Relaxed crystal structures

PtZn3 (P63/mmc), relaxed in r2SCAN:
{"group": "P6_3/mmc", "cell": {"a": 5.416, "c": 4.406}, "sites": [["Pt", "2c", "1/3", "2/3", 0.25], ["Zn", "6h", 0.8321, 0.6642, 0.25]]}

PtGa3 (Cmcm), relaxed in r2SCAN:
{"group": "Cmcm", "cell": {"a": 4.309, "b": 15.272, "c": 4.257}, "sites": [["Pt", "4c", 0, 0.1543, 0.25], ["Ga", "4c", 0, 0.7445, 0.25], ["Ga", "4c", 0, 0.5568, 0.25], ["Ga", "4c", 0, 0.9337, 0.25]]}

PtZn3 (I4/mmm), relaxed in r2SCAN:
{"group": "I4/mmm", "cell": {"a": 3.818, "c": 15.316}, "sites": [["Pt", "4e", 0, 0, 0.1261], ["Zn", "4c", 0, 0.5, 0], ["Zn", "4d", 0, 0.5, 0.25], ["Zn", "4e", 0, 0, 0.377]]}

PtZn3 (Cm), relaxed in r2SCAN:
{"group": "Cm", "cell": {"a": 12.814, "b": 12.867, "c": 9.06, "beta": 90.79}, "sites": [["Zn", "2a", 0.108, 0, 0.108], ["Zn", "2a", 0.9018, 0, 0.1359], ["Zn", "4b", 0.0204, 0.1145, 0.9016], ["Pt", "2a", 0.853, 0, 0.8485], ["Pt", "2a", 0.1885, 0, 0.8179], ["Pt", "4b", 0.0047, 0.182, 0.1829], ["Pt", "4b", 0.2028, 0.1821, 0.0178], ["Zn", "4b", 0.8369, 0.1744, 0.007], ["Pt", "2a", 0.0226, 0, 0.3817], ["Zn", "2a", 0.0114, 0, 0.6587], ["Zn", "2a", 0.3078, 0, 0.0608], ["Zn", "2a", 0.6988, 0, 0.0395], ["Zn", "4b", 0.0405, 0.3126, 0.9746], ["Zn", "4b", 0.1891, 0.1252, 0.3075], ["Zn", "4b", 0.8532, 0.1274, 0.3482], ["Zn", "4b", 0.1606, 0.1856, 0.7213], ["Zn", "4b", 0.8773, 0.1751, 0.6914], ["Zn", "2a", 0.6085, 0, 0.5943], ["Zn", "2a", 0.3945, 0, 0.6324], ["Zn", "4b", 0.5203, 0.1173, 0.3935], ["Pt", "2a", 0.3517, 0, 0.3476], ["Pt", "2a", 0.688, 0, 0.3169], ["Pt", "4b", 0.5061, 0.1726, 0.6866], ["Pt", "4b", 0.7028, 0.1836, 0.5163], ["Zn", "4b", 0.3394, 0.1761, 0.5025], ["Zn", "2a", 0.5219, 0, 0.8672], ["Zn", "2a", 0.5104, 0, 0.1485], ["Zn", "2a", 0.8102, 0, 0.5624], ["Zn", "2a", 0.1968, 0, 0.5402], ["Zn", "4b", 0.5375, 0.3112, 0.4771], ["Zn", "4b", 0.6932, 0.124, 0.8023], ["Zn", "4b", 0.3486, 0.1311, 0.8439], ["Zn", "4b", 0.6658, 0.1841, 0.219], ["Zn", "4b", 0.375, 0.1709, 0.1871]]}

PtZn3 (Pmmn), relaxed in r2SCAN:
{"group": "Pmmn", "origin": 2, "cell": {"a": 5.333, "b": 4.372, "c": 4.813}, "sites": [["Pt", "2a", 0.25, 0.25, 0.6759], ["Zn", "2b", 0.25, 0.75, 0.3611], ["Zn", "4f", 0.0057, 0.25, 0.1636]]}

PtZn3 (Pm-3n), relaxed in r2SCAN:
{"group": "Pm-3n", "cell": {"a": 7.72}, "sites": [["Pt", "2a", 0, 0, 0], ["Pt", "6c", 0.25, 0, 0.5], ["Zn", "24k", 0, 0.1625, 0.3015]]}
